Relaxed structures from a DFT study of a free-standing (111) film of 3 cation layers cut from polar orthorhombic (Pca21) Hf0.5Zr0.5O2; polar axis c, Hf and Zr in alternate planes, bare

They can include metastable forms, forms that only their symmetry keeps from distorting, and reference structures, such as a clean host or a free molecule. Many lattices were held, and may come from another functional. Learned potentials proposed many of the starting structures, and made any amorphous part.

A film (6 Hf, 24 O and 6 Zr atoms), relaxed in r2SCAN+rVV10:
36
Lattice="7.1419 0 0 3.5415 6.3552 0 0 0 21.9" pbc="T T F"
O 4.548 6.341 6.983
O 3.535 2.379 7.126
O 8.689 5.756 7.084
O 6.885 2.553 7.546
Hf 5.128 1.373 7.921
Zr 1.781 1.589 7.889
Zr 3.433 4.993 8.001
Hf 7.242 4.579 8.133
O 3.358 0.238 8.64
O 8.984 3.67 8.687
O 5.231 4.362 8.695
O 6.483 0.211 9.143
O 4.655 2.023 9.819
O 1.596 1.445 9.963
O 7.247 4.607 10.218
O 3.376 4.525 10.713
Zr 3.488 0.458 10.773
Zr 5.367 3.68 10.799
Hf 8.83 3.364 10.944
Hf 7.202 0.316 11.102
O 6.95 2.332 11.519
O 5.422 5.753 11.622
O 5.223 0.103 11.747
O 2.953 2.088 12.006
O 5.073 3.493 12.823
O 8.301 4.073 12.789
O 7.251 0.302 13.235
O 3.344 0.144 13.801
Hf 5.2 5.259 13.815
Zr 8.907 5.82 13.775
Zr 7.046 2.569 13.871
Hf 3.472 2.314 13.962
O 5.311 1.485 14.543
O 3.342 4.457 14.512
O 1.64 2.1 14.707
O 6.447 4.134 14.917

A film (6 Hf, 24 O and 6 Zr atoms), relaxed in r2SCAN+rVV10:
36
Lattice="7.1419 0 0 3.5415 6.3552 0 0 0 22.1" pbc="T T F"
O 8.792 5.212 7.011
O 4.689 6.226 7.198
O 3.512 2.524 7.282
O 7.052 2.51 7.615
Zr 1.823 1.557 8.013
Zr 3.35 4.953 8.003
Hf 7.328 4.536 8.246
Hf 5.155 1.84 8.268
O 3.558 0.274 8.666
O 5.277 3.994 8.714
O 8.992 3.622 8.995
O 6.358 0.229 9.188
O 1.608 1.322 10.064
O 4.536 2.086 10.139
O 7.207 4.666 10.353
Zr 3.482 0.419 10.869
O 3.378 4.556 10.899
Zr 5.381 3.751 11.008
Hf 8.818 3.329 11.106
Hf 7.159 0.296 11.195
O 6.936 2.341 11.556
O 5.412 5.761 11.8
O 5.196 0.121 11.897
O 2.863 2.055 12.187
O 8.223 4.087 12.929
O 5.065 3.469 12.989
O 7.235 0.329 13.348
Zr 8.896 5.833 13.908
O 3.315 0.142 14.007
Zr 7.025 2.576 14.046
Hf 5.169 5.265 13.969
Hf 3.439 2.286 14.117
O 3.306 4.474 14.63
O 5.297 1.474 14.697
O 1.615 2.123 14.892
O 6.387 4.12 15.089

A film (6 Hf, 24 O and 6 Zr atoms), relaxed in r2SCAN+rVV10:
36
Lattice="7.1419 0 0 3.5415 6.3552 0 0 0 22.1" pbc="T T F"
O 4.527 6.125 6.996
O 3.85 2.74 7.245
O 8.693 5.679 7.329
O 6.792 2.553 7.675
Zr 3.475 4.65 7.936
Hf 5.04 1.353 8.072
Zr 1.27 1.297 8.232
Hf 7.232 4.563 8.317
O 3.276 0.288 8.721
O 8.93 3.503 8.831
O 5.223 4.45 8.979
O 6.766 0.309 9.152
O 4.687 1.976 9.971
O 1.617 1.392 10.266
O 7.292 4.649 10.381
Zr 3.473 0.455 10.929
O 3.335 4.531 10.911
Zr 5.366 3.674 10.987
Hf 8.826 3.347 11.126
Hf 7.197 0.273 11.265
O 6.922 2.336 11.649
O 5.431 5.715 11.815
O 5.22 0.11 11.902
O 3 2.099 12.184
O 5.08 3.488 13.018
O 8.279 4.067 12.959
O 7.258 0.309 13.389
Zr 8.911 5.822 13.933
O 3.349 0.142 13.981
Zr 7.043 2.572 14.05
Hf 5.202 5.26 13.995
Hf 3.482 2.309 14.142
O 5.32 1.473 14.721
O 3.334 4.467 14.676
O 1.643 2.1 14.874
O 6.443 4.13 15.104
